Relaxed structures from a DFT study of Zr on Al's site next to a vacancy of N in AlN (P63mc)

They can include metastable forms and reference structures, such as a clean host or a free molecule. Learned potentials proposed many of the starting structures, and made any amorphous part.

A periodic cell (Al149N149Zr, charge +1, net moment 1 μB), relaxed in HSE06:
299
Lattice="15.5237 0 0 -7.7618 13.4439 0 0 0 14.9044" pbc="T T T"
N -1.543 9.729 1.85
N -3.213 12.622 1.85
N 6.231 1.742 1.903
N -0.002 1.796 1.894
N 3.09 1.815 1.891
N 9.333 1.794 1.892
N 12.426 1.797 1.895
N -1.551 4.479 1.894
N 1.553 4.482 1.894
N 4.662 4.473 1.898
N 7.763 4.473 1.898
N 10.867 4.476 1.895
N -3.114 7.148 1.892
N 0.011 7.146 1.891
N 3.1 7.179 1.898
N 6.207 7.169 1.896
N 9.311 7.166 1.896
N -4.656 9.86 1.891
N 1.519 9.903 1.903
N 4.65 9.865 1.898
N 7.757 9.859 1.896
N -6.234 12.551 1.892
N 3.115 12.563 1.892
N 6.205 12.551 1.895
Zr -1.428 11.724 2.249
Al 1.544 0.901 2.482
Al 4.621 0.946 2.499
Al 7.823 0.919 2.527
Al 10.887 0.909 2.491
Al 13.975 0.899 2.483
Al 0.001 3.586 2.482
Al 3.099 3.597 2.487
Al 6.217 3.579 2.487
Al 9.32 3.593 2.488
Al 12.423 3.587 2.483
Al -1.553 6.265 2.482
Al 1.559 6.263 2.487
Al 4.658 6.275 2.483
Al 7.758 6.272 2.483
Al 10.858 6.263 2.484
Al -3.133 8.923 2.487
Al 0.025 8.907 2.499
Al 3.103 8.972 2.487
Al 6.205 8.961 2.483
Al 9.306 8.958 2.481
Al -4.706 11.647 2.487
Al 1.602 11.693 2.527
Al 4.667 11.653 2.488
Al 7.748 11.65 2.484
N 1.554 0.897 4.379
N 4.657 0.899 4.385
N 7.774 0.916 4.409
N 10.872 0.9 4.387
N 13.974 0.897 4.38
N 0.002 3.586 4.38
N 3.105 3.586 4.383
N 6.21 3.581 4.38
N 9.318 3.587 4.383
N 12.421 3.587 4.38
N -1.551 6.276 4.379
N 1.553 6.274 4.383
N 4.657 6.274 4.378
N 7.761 6.272 4.379
N 10.866 6.275 4.381
N -3.103 8.962 4.376
N 0.002 8.961 4.385
N 3.102 8.965 4.38
N 6.207 8.963 4.379
N 9.315 8.963 4.378
N -4.657 11.653 4.376
N -1.544 11.657 4.406
N 1.575 11.653 4.409
N 4.66 11.654 4.383
N 7.762 11.651 4.381
Al 0.001 1.795 4.968
Al 3.099 1.797 4.976
Al 6.207 1.799 4.984
Al 9.332 1.806 4.992
Al 12.427 1.798 4.972
Al -1.55 4.482 4.968
Al 1.552 4.482 4.971
Al 4.657 4.483 4.969
Al 7.763 4.482 4.97
Al 10.871 4.484 4.971
Al -3.105 7.167 4.97
Al 0.001 7.164 4.976
Al 3.106 7.17 4.969
Al 6.209 7.17 4.967
Al 9.313 7.17 4.967
Al -4.658 9.859 4.969
Al -1.555 9.854 4.978
Al 1.556 9.854 4.984
Al 4.658 9.86 4.97
Al 7.761 9.858 4.967
Al -6.213 12.55 4.97
Al -3.11 12.548 4.978
Al 0.013 12.555 4.973
Al 3.125 12.557 4.992
Al 6.214 12.55 4.971
N 0.002 1.794 6.864
N 3.106 1.793 6.87
N 6.21 1.792 6.876
N 9.32 1.796 6.881
N 12.422 1.795 6.867
N -1.551 4.483 6.864
N 1.553 4.482 6.867
N 4.659 4.482 6.865
N 7.762 4.481 6.865
N 10.868 4.483 6.866
N -3.104 7.172 6.866
N 0.001 7.171 6.87
N 3.106 7.172 6.865
N 6.209 7.17 6.864
N 9.314 7.17 6.863
N -4.656 9.86 6.865
N -1.552 9.858 6.871
N 1.552 9.86 6.876
N 4.657 9.86 6.865
N 7.761 9.859 6.863
N -6.208 12.548 6.866
N -3.105 12.549 6.871
N 6.211 12.549 6.866
N 0.006 12.552 6.874
N 3.11 12.551 6.881
Al 9.312 8.962 7.45
Al 1.551 0.897 7.452
Al 4.655 0.897 7.46
Al 7.765 0.898 7.461
Al 10.874 0.901 7.462
Al 13.974 0.897 7.453
Al 0.001 3.586 7.452
Al 3.106 3.588 7.453
Al 6.21 3.589 7.455
Al 9.316 3.591 7.458
Al 12.421 3.587 7.453
Al -1.553 6.273 7.452
Al 1.555 6.274 7.453
Al 4.658 6.275 7.452
Al 7.761 6.275 7.451
Al 10.865 6.275 7.451
Al -3.106 8.962 7.456
Al -0.001 8.961 7.46
Al 3.108 8.961 7.455
Al 6.21 8.962 7.451
Al -4.658 11.651 7.456
Al -1.549 11.654 7.453
Al 1.555 11.654 7.461
Al 4.663 11.65 7.458
Al 7.762 11.65 7.451
N 1.551 0.897 9.348
N 13.972 0.897 9.349
N 0 3.585 9.348
N 3.106 3.586 9.349
N 12.419 3.586 9.349
N -1.553 6.273 9.348
N 1.554 6.274 9.349
N 4.657 6.274 9.35
N 7.76 6.274 9.349
N 10.865 6.274 9.348
N 6.208 8.962 9.349
N 9.312 8.961 9.346
N 7.761 11.65 9.348
N 4.656 0.895 9.358
N 7.763 0.895 9.362
N 10.87 0.899 9.355
N 6.209 3.587 9.351
N 9.313 3.588 9.353
N -3.105 8.963 9.355
N -0.002 8.963 9.358
N 3.106 8.962 9.351
N 4.659 11.65 9.353
N -4.658 11.652 9.355
N -1.553 11.651 9.358
N 1.551 11.653 9.362
Al -0.001 1.794 9.934
Al 3.1 1.795 9.932
Al 6.208 1.797 9.932
Al 9.319 1.797 9.933
Al 12.423 1.795 9.936
Al -1.552 4.481 9.934
Al 1.552 4.481 9.933
Al 4.657 4.483 9.936
Al 7.761 4.484 9.937
Al 10.868 4.482 9.934
Al -3.106 7.166 9.931
Al 0 7.165 9.932
Al 3.106 7.169 9.936
Al 6.209 7.17 9.935
Al 9.312 7.169 9.933
Al -4.663 9.856 9.931
Al -1.554 9.858 9.939
Al 1.556 9.856 9.932
Al 4.658 9.857 9.937
Al 7.76 9.858 9.933
Al -6.214 12.549 9.931
Al -3.107 12.547 9.939
Al -0.003 12.546 9.942
Al 3.11 12.55 9.933
Al 6.211 12.549 9.934
N -0.001 1.794 11.832
N 3.099 1.795 11.829
N 6.208 1.796 11.83
N 9.318 1.795 11.83
N 12.421 1.794 11.833
N -1.552 4.48 11.832
N 1.551 4.481 11.83
N 4.657 4.482 11.835
N 7.76 4.48 11.836
N 10.867 4.48 11.832
N -3.107 7.163 11.828
N -0.001 7.164 11.829
N 3.105 7.171 11.835
N 6.208 7.169 11.834
N 9.311 7.168 11.832
N -4.665 9.855 11.828
N 1.555 9.856 11.83
N 4.655 9.858 11.836
N 7.758 9.858 11.832
N -6.217 12.549 11.828
N 6.208 12.549 11.832
N 3.108 12.551 11.83
N -1.556 9.857 11.85
N -3.108 12.546 11.85
N -0.009 12.543 11.86
Al 1.548 0.897 12.415
Al 4.652 0.909 12.403
Al 7.764 0.911 12.395
Al 10.872 0.9 12.413
Al 13.972 0.897 12.417
Al 0 3.585 12.416
Al 3.102 3.588 12.415
Al 6.208 3.588 12.421
Al 9.315 3.588 12.416
Al 12.42 3.586 12.417
Al -1.554 6.27 12.415
Al 1.554 6.271 12.415
Al 4.656 6.274 12.42
Al 7.759 6.273 12.419
Al 10.862 6.27 12.415
Al -3.12 8.95 12.403
Al 0.008 8.952 12.403
Al 3.106 8.96 12.421
Al 6.207 8.961 12.419
Al 9.306 8.958 12.416
Al -4.676 11.645 12.403
Al -1.565 11.644 12.422
Al 1.566 11.646 12.395
Al 7.756 11.65 12.415
Al 4.66 11.651 12.416
N 1.551 0.896 14.315
N 4.652 0.913 14.301
N 7.77 0.911 14.3
N 10.87 0.898 14.314
N 13.972 0.896 14.316
N 0 3.586 14.315
N 3.104 3.59 14.313
N 6.209 3.578 14.325
N 9.314 3.585 14.316
N 12.419 3.586 14.316
N -1.554 6.273 14.315
N 1.556 6.271 14.313
N 4.655 6.273 14.32
N 7.757 6.27 14.318
N 10.859 6.268 14.313
N -3.127 8.944 14.301
N 0.012 8.95 14.301
N 3.098 8.967 14.325
N 6.204 8.961 14.318
N 9.305 8.958 14.315
N -4.684 11.642 14.301
N 7.752 11.648 14.313
N 1.569 11.651 14.301
N 4.656 11.652 14.316
N -1.577 11.637 14.383
Al -1.561 9.786 14.843
Al -3.173 12.577 14.843
Al 0.03 12.565 14.788
Al -0.002 1.795 14.901
Al 3.094 1.805 14.896
Al 6.211 1.786 14.898
Al 9.327 1.801 14.895
Al 12.424 1.796 14.9
Al -1.552 4.479 14.901
Al 1.552 4.481 14.9
Al 4.656 4.481 14.902
Al 7.762 4.48 14.902
Al 10.867 4.479 14.9
Al -3.115 7.152 14.898
Al 0.005 7.155 14.896
Al 3.103 7.17 14.902
Al 6.207 7.169 14.902
Al 9.309 7.165 14.901
Al -4.671 9.851 14.894
Al 1.547 9.863 14.898
Al 4.655 9.86 14.902
Al 7.755 9.857 14.901
Al -6.23 12.549 14.898
Al 6.207 12.549 14.9
Al 3.118 12.555 14.895

A periodic cell (Al149N149Zr, net moment 2 μB), relaxed in HSE06:
299
Lattice="15.5237 0 0 -7.7618 13.4439 0 0 0 14.9044" pbc="T T T"
Al 0.02 1.803 0.006
Al 3.104 1.799 0.002
Al 6.188 1.803 0.006
Al 9.317 1.767 0
Al 12.415 1.767 0
Al -1.555 4.471 0.001
Al 1.554 4.487 0
Al 4.654 4.487 0
Al 7.763 4.471 0.001
Al 10.866 4.467 0.002
Al -3.108 7.162 -0.001
Al -0.009 7.157 0.001
Al 6.217 7.157 0.001
Al 9.316 7.162 -0.001
Al 1.526 9.833 -0.001
Al 4.682 9.833 -0.001
Al -6.193 12.551 0.002
Al -3.123 12.551 0.002
N 0.009 1.797 1.903
N 3.104 1.798 1.9
N 6.199 1.797 1.903
N 9.292 1.808 1.918
N 12.44 1.808 1.918
N -1.55 4.485 1.898
N 1.553 4.486 1.898
N 4.655 4.486 1.898
N 7.758 4.485 1.898
N 10.866 4.48 1.9
N -3.106 7.169 1.897
N -0.002 7.17 1.899
N 3.104 7.176 1.896
N 6.21 7.17 1.899
N 9.314 7.169 1.897
N -4.658 9.859 1.897
N -1.555 9.859 1.897
N 1.547 9.86 1.895
N 4.661 9.86 1.895
N 7.764 9.859 1.897
N -6.206 12.551 1.901
N -3.11 12.551 1.901
N -0.01 12.55 1.898
N 6.218 12.55 1.898
N 3.104 12.551 1.966
Al 1.556 0.899 2.488
Al 4.652 0.899 2.488
Al 7.751 0.9 2.491
Al 10.866 0.919 2.474
Al 13.981 0.9 2.491
Al 0.001 3.589 2.486
Al 3.104 3.589 2.485
Al 6.207 3.589 2.486
Al 9.308 3.594 2.492
Al 12.423 3.594 2.492
Al -1.553 6.275 2.485
Al 1.552 6.277 2.484
Al 4.656 6.277 2.484
Al 7.761 6.275 2.485
Al 10.866 6.273 2.484
Al -3.107 8.961 2.483
Al -0.004 8.962 2.484
Al 3.104 8.969 2.483
Al 6.213 8.962 2.484
Al 9.315 8.961 2.483
Al 1.541 11.65 2.496
Al 4.667 11.65 2.496
Al -4.658 11.65 2.487
Al -1.56 11.651 2.487
Al 7.768 11.651 2.487
N 1.554 0.898 4.385
N 4.654 0.898 4.385
N 7.757 0.897 4.389
N 10.866 0.91 4.385
N 13.975 0.897 4.389
N 0.001 3.589 4.383
N 3.104 3.588 4.383
N 6.208 3.589 4.383
N 9.312 3.593 4.389
N 12.42 3.593 4.389
N -1.553 6.276 4.382
N 1.552 6.277 4.381
N 4.656 6.277 4.381
N 7.761 6.276 4.382
N 10.866 6.276 4.381
N -3.106 8.963 4.381
N -0.001 8.964 4.382
N 3.104 8.967 4.382
N 6.209 8.964 4.382
N 9.314 8.963 4.381
N -4.658 11.651 4.384
N -1.556 11.652 4.384
N 1.544 11.651 4.39
N 4.664 11.651 4.39
N 7.764 11.652 4.384
Al 0.002 1.796 4.969
Al 3.104 1.796 4.97
Al 6.206 1.796 4.969
Al 9.313 1.797 4.967
Al 12.419 1.797 4.967
Al -1.551 4.485 4.97
Al 1.552 4.485 4.968
Al 4.656 4.485 4.968
Al 7.759 4.485 4.97
Al 10.866 4.485 4.97
Al -3.106 7.171 4.967
Al -0.001 7.171 4.967
Al 3.104 7.173 4.966
Al 6.209 7.171 4.967
Al 9.314 7.171 4.967
Al -4.658 9.859 4.968
Al -1.555 9.859 4.967
Al 1.55 9.86 4.972
Al 4.658 9.86 4.972
Al 7.763 9.859 4.967
Al -6.208 12.549 4.969
Al -3.107 12.549 4.969
Al -0.004 12.549 4.974
Al 6.213 12.549 4.974
Al 3.104 12.556 4.955
N 0.002 1.796 6.865
N 3.104 1.795 6.867
N 6.206 1.796 6.865
N 9.314 1.794 6.868
N 12.418 1.794 6.868
N -1.551 4.483 6.867
N 1.552 4.484 6.866
N 4.656 4.484 6.866
N 7.759 4.483 6.867
N 10.866 4.484 6.866
N -3.106 7.171 6.865
N -0.001 7.171 6.865
N 3.104 7.171 6.864
N 6.209 7.171 6.865
N 9.314 7.171 6.865
N -4.658 9.859 6.865
N -1.555 9.859 6.864
N 1.551 9.86 6.87
N 4.657 9.86 6.87
N 7.763 9.859 6.864
N -6.209 12.55 6.865
N -3.107 12.55 6.865
N -0.002 12.548 6.871
N 3.104 12.548 6.862
N 6.21 12.548 6.871
Al 7.759 0.9 7.447
Al 13.973 0.9 7.447
Al 9.313 3.588 7.448
Al 12.418 3.588 7.448
Al -0.003 8.962 7.449
Al 3.104 8.962 7.449
Al 6.212 8.962 7.449
Al -1.556 11.651 7.449
Al 7.764 11.651 7.449
Al 1.552 0.898 7.451
Al 4.656 0.898 7.451
Al 10.866 0.894 7.451
Al 0.001 3.587 7.452
Al 3.104 3.587 7.452
Al 6.208 3.587 7.452
Al -1.553 6.275 7.451
Al 1.552 6.275 7.451
Al 4.656 6.275 7.451
Al 7.761 6.275 7.451
Al 10.866 6.275 7.452
Al -3.106 8.962 7.451
Al 9.314 8.962 7.451
Al -4.658 11.652 7.45
Al 1.554 11.655 7.453
Al 4.654 11.655 7.453
N 1.552 0.898 9.348
N 4.656 0.898 9.348
N 7.758 0.9 9.342
N 13.973 0.9 9.342
N 0 3.587 9.349
N 3.104 3.587 9.349
N 6.208 3.587 9.349
N 9.314 3.588 9.345
N 12.417 3.588 9.345
N -1.554 6.273 9.349
N 1.551 6.275 9.349
N 4.657 6.275 9.349
N 7.762 6.273 9.349
N 10.866 6.274 9.349
N -3.107 8.962 9.349
N -0.005 8.96 9.346
N 3.104 8.96 9.345
N 6.213 8.96 9.346
N 9.315 8.962 9.349
N -1.558 11.649 9.344
N 7.766 11.649 9.344
N -4.658 11.65 9.347
N 10.866 0.889 9.357
N 1.553 11.653 9.36
N 4.655 11.653 9.36
Al 0.001 1.795 9.936
Al 3.104 1.795 9.935
Al 6.207 1.795 9.936
Al 9.31 1.796 9.924
Al 12.421 1.796 9.924
Al -1.553 4.481 9.934
Al 1.552 4.482 9.936
Al 4.656 4.482 9.936
Al 7.761 4.481 9.934
Al 10.866 4.482 9.933
Al -3.106 7.169 9.936
Al -0.003 7.168 9.934
Al 3.104 7.169 9.935
Al 6.211 7.168 9.934
Al 9.314 7.169 9.936
Al -4.658 9.859 9.935
Al -1.555 9.858 9.934
Al 1.549 9.851 9.925
Al 4.659 9.851 9.925
Al 7.764 9.858 9.934
Al -6.207 12.549 9.933
Al -3.108 12.549 9.933
Al -0.012 12.553 9.922
Al 6.22 12.553 9.922
Al 3.104 12.545 9.954
N 0.001 1.795 11.832
N 3.104 1.796 11.832
N 6.207 1.795 11.832
N 9.308 1.801 11.819
N 12.424 1.801 11.819
N -1.553 4.479 11.833
N 1.552 4.482 11.833
N 4.656 4.482 11.833
N 7.761 4.479 11.833
N 10.866 4.48 11.832
N -3.106 7.167 11.834
N -0.004 7.164 11.831
N 3.104 7.169 11.833
N 6.212 7.164 11.831
N 9.315 7.167 11.834
N 1.545 9.841 11.819
N 4.663 9.841 11.819
N -4.658 9.858 11.833
N -1.556 9.858 11.832
N 7.764 9.858 11.832
N -6.204 12.551 11.829
N -3.112 12.551 11.829
N -0.024 12.556 11.813
N 6.232 12.556 11.813
N 3.104 12.522 11.89
Al 1.553 0.898 12.419
Al 4.655 0.898 12.419
Al 7.761 0.897 12.423
Al 10.866 0.924 12.419
Al 13.971 0.897 12.423
Al 0.001 3.585 12.419
Al 3.104 3.587 12.419
Al 6.208 3.585 12.419
Al 9.313 3.586 12.417
Al 12.419 3.586 12.417
Al -1.555 6.269 12.419
Al 1.551 6.274 12.419
Al 4.657 6.274 12.419
Al 7.763 6.269 12.419
Al 10.866 6.27 12.42
Al -3.108 8.959 12.42
Al -0.009 8.953 12.418
Al 3.104 8.963 12.413
Al 6.217 8.953 12.418
Al 9.316 8.959 12.42
Al 1.497 11.628 12.381
Al 4.711 11.628 12.381
Al -4.658 11.651 12.419
Al -1.567 11.652 12.417
Al 7.775 11.652 12.417
N 1.562 0.898 14.318
N 4.646 0.898 14.318
N 7.719 0.9 14.32
N 14.012 0.9 14.32
N 0.004 3.59 14.318
N 3.104 3.59 14.318
N 6.204 3.59 14.318
N 9.316 3.568 14.316
N 12.416 3.568 14.316
N -1.559 6.261 14.317
N 1.552 6.277 14.317
N 4.656 6.277 14.317
N 7.767 6.261 14.317
N 10.866 6.261 14.319
N -0.019 8.939 14.315
N 6.227 8.939 14.315
N -3.111 8.953 14.317
N 3.104 8.973 14.315
N 9.319 8.953 14.317
N -4.658 11.646 14.316
N -1.595 11.645 14.314
N 1.405 11.59 14.266
N 4.803 11.59 14.266
N 7.803 11.645 14.314
Zr 3.104 12.728 14.728
Al 3.104 7.174 14.902
Al -4.658 9.855 14.903
Al -1.563 9.853 14.901
Al 7.771 9.853 14.901
Al -0.066 12.552 14.903
Al 6.274 12.552 14.903

A periodic cell (Al149N149Zr, charge -1, net moment 1 μB), relaxed in HSE06:
299
Lattice="15.5237 0 0 -7.7618 13.4439 0 0 0 14.9044" pbc="T T T"
Al -0.009 1.809 0.003
Al 6.221 1.803 0.005
Al 9.319 1.79 0.004
Al 12.421 1.791 0.003
Al -1.566 4.503 0.005
Al 1.544 4.49 0.001
Al 4.654 4.483 0.001
Al 7.758 4.466 0.005
Al 10.87 4.473 0.01
Al 9.295 7.115 0.002
Al -0.023 7.183 0.008
Al 3.093 7.173 0.001
Al -3.112 7.266 0.043
Al -1.64 9.816 0.041
Al 1.526 9.859 0.005
Al 4.638 9.858 0.003
Al 0.008 12.548 0.01
Al 3.107 12.546 0.003
Al -3.067 12.591 0.002
N 0.001 1.792 1.901
N 3.107 1.795 1.898
N 6.215 1.796 1.905
N 9.319 1.789 1.902
N 12.423 1.787 1.902
N -1.546 4.469 1.903
N 1.553 4.481 1.901
N 4.657 4.481 1.9
N 7.761 4.474 1.905
N 10.862 4.461 1.908
N 0.002 7.168 1.91
N 3.105 7.169 1.901
N 6.208 7.166 1.898
N 9.311 7.156 1.904
N 1.566 9.858 1.903
N 4.658 9.858 1.901
N 7.756 9.853 1.894
N 3.111 12.546 1.902
N 6.215 12.544 1.898
N -6.208 12.555 1.894
N -3.095 12.557 1.904
N 0.015 12.561 1.908
N -3.099 7.099 1.969
N -4.669 9.865 1.983
N -1.489 9.888 1.968
Al -3.087 8.952 2.389
Al 1.555 0.897 2.483
Al 4.66 0.899 2.488
Al 7.767 0.9 2.49
Al 10.87 0.894 2.487
Al 13.975 0.893 2.484
Al 0.002 3.582 2.486
Al 3.105 3.586 2.484
Al 6.209 3.585 2.489
Al 9.314 3.578 2.49
Al 12.422 3.583 2.488
Al -1.544 6.256 2.507
Al 1.552 6.274 2.486
Al 4.656 6.273 2.484
Al 7.76 6.269 2.488
Al 10.865 6.255 2.5
Al 0.019 8.964 2.506
Al 3.108 8.962 2.486
Al 6.209 8.959 2.483
Al 9.316 8.959 2.489
Al 1.556 11.649 2.488
Al 4.661 11.649 2.484
Al 7.771 11.646 2.479
Al -4.654 11.651 2.489
Al -1.537 11.661 2.5
N 1.553 0.897 4.383
N 4.659 0.903 4.386
N 7.765 0.9 4.388
N 10.869 0.895 4.386
N 13.973 0.894 4.383
N 0.004 3.58 4.385
N 3.106 3.585 4.383
N 6.208 3.585 4.387
N 9.313 3.58 4.388
N 12.422 3.58 4.387
N -1.535 6.26 4.403
N 1.56 6.269 4.385
N 4.657 6.272 4.383
N 7.756 6.268 4.386
N 10.856 6.262 4.399
N -3.09 8.954 4.362
N 0.02 8.954 4.402
N 3.111 8.961 4.385
N 6.209 8.961 4.383
N 9.304 8.953 4.389
N 7.765 11.649 4.38
N -4.655 11.664 4.389
N -1.548 11.665 4.399
N 1.558 11.651 4.387
N 4.66 11.65 4.383
Al -3.1 7.173 4.942
Al -4.642 9.85 4.926
Al -1.553 9.853 4.942
Al 0.002 1.79 4.969
Al 3.105 1.793 4.968
Al 6.212 1.793 4.971
Al 9.316 1.791 4.974
Al 12.421 1.79 4.971
Al -1.549 4.474 4.975
Al 1.554 4.48 4.97
Al 4.657 4.481 4.97
Al 7.762 4.478 4.971
Al 10.867 4.475 4.972
Al 0.008 7.165 4.975
Al 3.106 7.169 4.97
Al 6.209 7.168 4.968
Al 9.311 7.166 4.97
Al 1.559 9.859 4.975
Al 4.659 9.858 4.969
Al 7.764 9.856 4.968
Al -6.206 12.547 4.968
Al 0.005 12.55 4.972
Al 3.108 12.546 4.971
Al 6.213 12.545 4.966
Al -3.103 12.552 4.97
N -4.659 9.86 6.843
N -0.001 1.792 6.867
N 3.104 1.795 6.865
N 6.212 1.793 6.868
N 9.316 1.791 6.871
N 12.42 1.79 6.869
N -1.552 4.474 6.87
N 1.553 4.48 6.869
N 4.656 4.481 6.868
N 7.762 4.478 6.868
N 10.867 4.473 6.867
N -3.104 7.168 6.853
N 0.006 7.166 6.868
N 3.106 7.17 6.869
N 6.207 7.169 6.865
N 9.309 7.167 6.867
N -1.55 9.859 6.853
N 1.558 9.862 6.87
N 4.657 9.859 6.867
N 7.758 9.859 6.866
N 3.107 12.548 6.869
N 6.208 12.548 6.865
N -6.212 12.55 6.866
N -3.105 12.553 6.867
N 0.007 12.551 6.867
Al -1.553 6.274 7.44
Al 10.869 6.272 7.437
Al -3.108 8.964 7.43
Al 0 8.962 7.44
Al 9.318 8.964 7.44
Al -4.656 11.647 7.44
Al -1.55 11.649 7.437
Al 7.761 11.652 7.448
Al 1.552 0.898 7.45
Al 4.657 0.899 7.45
Al 7.763 0.895 7.456
Al 10.868 0.895 7.457
Al 13.972 0.895 7.454
Al 0 3.585 7.456
Al 3.104 3.585 7.455
Al 6.209 3.585 7.454
Al 9.316 3.584 7.456
Al 12.419 3.583 7.457
Al 1.553 6.273 7.457
Al 4.656 6.274 7.455
Al 7.76 6.272 7.45
Al 3.104 8.962 7.456
Al 6.208 8.961 7.45
Al 1.554 11.652 7.457
Al 4.658 11.651 7.454
N 1.55 0.904 9.346
N 4.657 0.904 9.344
N -1.55 6.274 9.334
N 7.755 6.27 9.344
N 10.866 6.27 9.33
N -3.117 8.969 9.332
N 0.001 8.96 9.334
N 6.202 8.96 9.346
N 9.309 8.961 9.342
N -4.659 11.657 9.342
N -1.55 11.654 9.33
N 7.757 11.654 9.343
N 7.762 0.896 9.353
N 10.867 0.896 9.354
N 13.97 0.897 9.352
N -0.002 3.588 9.353
N 3.103 3.587 9.353
N 6.208 3.586 9.35
N 9.315 3.584 9.353
N 12.418 3.585 9.353
N 1.552 6.273 9.353
N 4.654 6.274 9.353
N 3.101 8.962 9.352
N 1.552 11.651 9.353
N 4.655 11.651 9.352
Al -0.002 1.797 9.938
Al 3.104 1.794 9.937
Al 6.21 1.793 9.937
Al 9.314 1.792 9.941
Al 12.418 1.795 9.941
Al -1.555 4.489 9.938
Al 1.55 4.484 9.941
Al 4.656 4.481 9.939
Al 7.761 4.48 9.937
Al 10.867 4.488 9.941
Al -3.106 7.172 9.914
Al -0.005 7.173 9.933
Al 3.101 7.17 9.941
Al 6.208 7.169 9.937
Al 9.316 7.16 9.918
Al -4.667 9.864 9.938
Al -1.555 9.858 9.913
Al 1.544 9.857 9.938
Al 4.652 9.858 9.938
Al 7.754 9.86 9.924
Al -0.006 12.544 9.941
Al 3.102 12.547 9.941
Al 6.207 12.549 9.938
Al -6.214 12.553 9.924
Al -3.096 12.551 9.918
N -0.007 1.803 11.834
N 3.104 1.796 11.835
N 6.214 1.797 11.832
N 9.314 1.792 11.838
N 12.417 1.795 11.838
N -1.556 4.488 11.836
N 1.549 4.485 11.838
N 4.656 4.482 11.836
N 7.76 4.475 11.832
N 10.866 4.488 11.838
N 9.308 7.146 11.807
N -3.1 7.162 11.79
N -0.004 7.172 11.831
N 3.1 7.17 11.838
N 6.206 7.168 11.835
N -4.713 9.891 11.84
N -1.542 9.859 11.789
N 1.544 9.858 11.836
N 4.645 9.859 11.834
N 7.733 9.863 11.815
N -0.007 12.544 11.838
N 3.101 12.548 11.838
N 6.205 12.55 11.835
N -6.227 12.57 11.815
N -3.087 12.564 11.807
Al 1.545 0.909 12.421
Al 4.663 0.902 12.42
Al 7.76 0.892 12.424
Al 10.865 0.897 12.424
Al 13.97 0.899 12.422
Al -0.008 3.595 12.424
Al 3.101 3.589 12.424
Al 6.209 3.585 12.423
Al 9.317 3.588 12.424
Al 12.416 3.592 12.424
Al -1.566 6.288 12.424
Al 1.542 6.28 12.425
Al 4.652 6.274 12.424
Al 7.76 6.265 12.42
Al 10.879 6.296 12.437
Al 9.268 8.931 12.377
Al -3.106 8.964 12.436
Al -0.019 8.967 12.424
Al 3.092 8.964 12.424
Al 6.195 8.962 12.421
Al -1.565 11.629 12.437
Al 1.544 11.65 12.424
Al -4.653 11.706 12.377
Al 4.653 11.651 12.422
Al 7.762 11.651 12.413
N 1.539 0.926 14.318
N 4.674 0.935 14.317
N 7.768 0.901 14.323
N 10.87 0.894 14.322
N 13.972 0.895 14.32
N -0.012 3.6 14.321
N 3.098 3.595 14.32
N 6.206 3.587 14.32
N 9.313 3.577 14.323
N 12.42 3.58 14.323
N 7.736 6.239 14.317
N 10.862 6.248 14.333
N -1.573 6.294 14.322
N 1.538 6.282 14.323
N 4.645 6.274 14.32
N 9.177 8.855 14.259
N -0.028 8.97 14.322
N 3.086 8.965 14.321
N 6.176 8.959 14.317
N 7.77 11.646 14.314
N -1.533 11.668 14.333
N 1.557 11.652 14.323
N 4.658 11.651 14.32
N -4.633 11.823 14.259
Zr -4.475 9.753 14.676
Al 3.106 1.8 14.902
Al 6.203 7.165 14.902
Al 7.735 9.845 14.901
Al 6.214 12.544 14.903
Al -6.211 12.577 14.901
